Relaxed point defects in LaCuAl3 (C2/m)

Each is one defect in a periodic cell, named by the atoms that it adds and removes. Nearby atoms may have rearranged, and its site needn't be the most stable one. Unless it was free, the lattice is the bulk crystal's, which may come from another functional.

One interstitial H atom (Al60Cu20HLa20), relaxed in r2SCAN with the lattice free:
101
Lattice="0 6.0897 0 6.0918 0 0.0012 3.0359 -15.2242 -52.9531" pbc="T T T"
La 7.682 -12.125 -51.579
La 4.505 -9.211 -51.579
Al 4.614 -12.234 -50.717
Al 7.573 -9.102 -50.715
Al 3.047 -13.713 -49.015
Al 6.093 -13.713 -48.991
Al 3.047 -10.669 -49.035
Al 6.093 -10.669 -49.015
Cu 7.626 -12.18 -47.808
Cu 4.559 -9.156 -47.809
La 4.57 -12.191 -46.351
La 7.615 -9.145 -46.35
Al 7.616 -12.19 -45.377
Al 4.569 -9.146 -45.378
Al 3.046 -10.668 -43.712
Al 6.092 -10.668 -43.713
Al 3.046 -7.623 -43.713
Al 6.092 -7.623 -43.715
Cu 4.569 -12.19 -42.504
Cu 7.615 -9.145 -42.504
La 4.569 -9.145 -41.058
La 7.615 -6.1 -41.057
Al 7.615 -9.145 -40.074
Al 4.568 -6.1 -40.075
Al 3.045 -10.667 -38.42
Al 6.091 -10.667 -38.419
Al 3.045 -7.622 -38.419
Al 6.091 -7.622 -38.419
Cu 4.568 -9.144 -37.205
Cu 7.614 -6.099 -37.205
La 7.614 -9.144 -35.778
La 4.568 -6.099 -35.779
Al 4.567 -9.143 -34.786
Al 7.613 -6.099 -34.785
Al 3.041 -7.623 -33.125
Al 6.087 -7.62 -33.124
Al 3.041 -4.575 -33.125
Al 6.087 -4.578 -33.124
Cu 7.607 -9.143 -31.911
Cu 4.561 -6.098 -31.911
La 7.611 -6.098 -30.465
La 4.565 -3.054 -30.466
Al 4.592 -6.098 -29.504
Al 7.638 -3.053 -29.504
Al 6.049 -7.723 -27.899
Al 3.004 -7.518 -27.899
Al 3.003 -4.679 -27.899
Al 6.049 -4.473 -27.899
Cu 7.437 -6.098 -26.576
Cu 4.391 -3.054 -26.577
Cu 4.756 -6.098 -26.368
Cu 1.71 -3.053 -26.368
Al 3.098 -4.679 -25.046
Al 6.144 -4.473 -25.045
Al 6.144 -1.634 -25.045
Al 3.098 -1.428 -25.046
Al 1.509 -6.098 -23.441
Al 4.555 -3.053 -23.44
La 4.582 -6.098 -22.479
La 1.536 -3.054 -22.479
Cu 4.586 -3.053 -21.033
Cu 1.54 -0.009 -21.034
Al 3.06 -4.575 -19.821
Al 6.106 -4.578 -19.82
Al 3.06 -1.533 -19.82
Al 6.106 -1.53 -19.819
Al 1.534 -3.054 -18.159
Al 4.58 -0.009 -18.158
La 4.58 -3.054 -17.166
La 1.534 -0.009 -17.166
Cu 1.534 -3.055 -15.74
Cu 4.579 -0.01 -15.739
Al 3.056 -1.532 -14.526
Al 6.102 -1.532 -14.525
Al 3.056 1.513 -14.525
Al 6.102 1.513 -14.525
Al 4.579 -3.055 -12.87
Al 1.532 -0.01 -12.87
La 1.532 -3.055 -11.887
La 4.578 -0.01 -11.887
Cu 1.532 -0.01 -10.441
Cu 4.578 3.034 -10.44
Al 3.055 -1.533 -9.232
Al 6.101 -1.533 -9.233
Al 3.055 1.512 -9.23
Al 6.101 1.512 -9.231
Al 4.578 -0.012 -7.567
Al 1.531 3.035 -7.567
La 1.532 -0.01 -6.594
La 4.577 3.033 -6.594
Cu 4.588 -0.022 -5.136
Cu 1.521 3.044 -5.136
Al 3.054 1.511 -3.953
Al 6.1 1.511 -3.929
Al 3.054 4.556 -3.93
Al 6.1 4.556 -3.91
Al 1.574 0.032 -2.23
Al 4.533 2.99 -2.227
La 4.642 -0.077 -1.366
La 1.465 3.099 -1.366
H 0.01 4.559 0.004
